Relaxed surfaces of Si2CN4 (Aea2)

Miller indices refer to the conventional cell with roughly a = 5.5 Å, b = 13.9 Å, c = 4.8 Å. A slab's termination, or an adsorbate's site, needn't be the most stable one. Unless it was free, the lattice is the bulk crystal's, which may come from another functional.

A (100) slab (4 C, 16 N and 8 Si atoms), relaxed in r2SCAN:
28
Lattice="4.8499 0 0 -2.4249 6.9626 0 0 0 23.2984" pbc="T T F"
N 3.166 4.033 6.934
N 0.491 5.909 7.218
C 2.71 0.147 7.334
N 2.576 1.325 7.437
Si -0.191 4.409 7.386
Si 2.445 2.956 7.974
N 0.759 3.282 8.247
N 3.164 3.023 9.584
Si -0.003 2.674 9.707
N 0.286 1.01 9.887
C -2.196 6.802 10.183
N 2.653 5.63 10.464
Si 2.419 3.973 10.813
N 0.744 3.59 10.977
N 3.169 3.59 12.322
Si -0.006 3.973 12.485
N 0.228 5.63 12.835
C 0.229 6.802 13.115
N 2.711 1.01 13.411
Si 2.422 2.674 13.592
N 0.739 3.023 13.714
N 3.184 3.282 15.051
Si 0.02 2.956 15.325
N 0.151 1.325 15.862
Si 2.234 4.409 15.912
C 0.285 0.147 15.965
N -1.934 5.909 16.08
N 0.741 4.033 16.365

A (111) slab (6 C, 24 N and 12 Si atoms), relaxed in r2SCAN with the first 14 atoms held:
42
Lattice="7.3096 0 0 1.6089 7.1951 0 0 0 23.3712" pbc="T T F"
N 4.547 1.578 10.371
Si 6.178 1.813 10.893
N 1.91 0.76 11.09
Si 3.318 1.635 11.575
N 6.281 3.273 11.737
N 2.86 3.221 11.938
N 6.593 0.53 11.973
C 2.763 4.406 12.116
C 6.418 4.406 12.116
Si 0.914 0.07 12.314
N 2.626 5.579 12.338
N 6.515 5.527 12.539
N 3.955 0.893 13
Si 6.973 7.088 12.996
N 7.811 3.147 7.086
N 5.146 2.117 7.624
Si 1.967 3.126 7.692
N 2.95 4.484 7.829
Si 6.516 2.886 8.099
C 2.738 5.57 8.329
N 5.71 6.762 8.547
Si 4.201 1.269 8.62
N 2.517 1.783 8.567
C 5.974 5.59 8.702
N 6.183 4.419 8.932
N 2.528 6.621 8.875
Si 1.281 0.979 9.431
N 7.2 1.939 9.578
N 1.293 0.527 13.96
Si 2.949 0.514 14.353
N 7.573 6.699 14.557
Si 6.496 5.41 14.657
N 4.952 6.061 15.006
Si 0.143 0.113 15.222
N 6.939 3.953 15.234
C 6.958 2.779 15.558
N 3.22 1.562 15.694
N 7.005 1.644 15.93
Si 3.663 5.369 15.864
C 3.571 2.676 15.954
N 3.966 3.785 16.28
N 2.377 6.208 16.3

A (011) slab (6 C, 24 N and 12 Si atoms), relaxed in r2SCAN with the first 16 atoms held:
42
Lattice="5.4689 0 0 0 7.3728 0 0 0 27.0234" pbc="T T F"
Si 2.203 0.268 11.003
Si 4.938 1.522 11.44
N 0.688 0.361 11.828
N 3.422 0.937 12.029
N 5.313 2.97 12.227
C 0 4.105 12.59
N 0.156 5.22 13.011
Si 0.531 6.843 13.293
Si 3.265 0.725 13.73
N 2.047 6.936 14.118
N 4.781 0.14 14.319
N 2.891 2.172 14.517
C 2.734 3.307 14.881
N 2.578 4.423 15.301
Si 2.203 6.046 15.583
Si 4.938 7.3 16.02
N 5.01 5.248 6.84
Si 4.94 3.659 7.315
C 5.402 6.305 7.327
N 0.788 2.749 7.614
N 3.53 2.853 7.589
N 0.296 7.351 7.757
Si 0.613 1.422 8.645
Si 3.295 2.364 9.187
N 2.064 1.204 9.553
N 4.783 1.668 9.765
N 2.972 3.713 10.21
C 2.758 4.875 10.424
N 2.55 6.027 10.709
N 0.682 6.125 16.474
N 3.392 6.8 16.584
N 5.297 1.355 16.862
C 0.185 2.452 17.201
N 0.567 3.513 17.618
Si 0.571 5.177 17.937
Si 3.267 6.58 18.254
N 2.078 5.427 18.752
N 4.591 5.577 18.813
N 3.045 0.601 19.18
C 3.302 1.774 19.213
N 3.578 2.942 19.282
Si 3.365 4.566 19.542
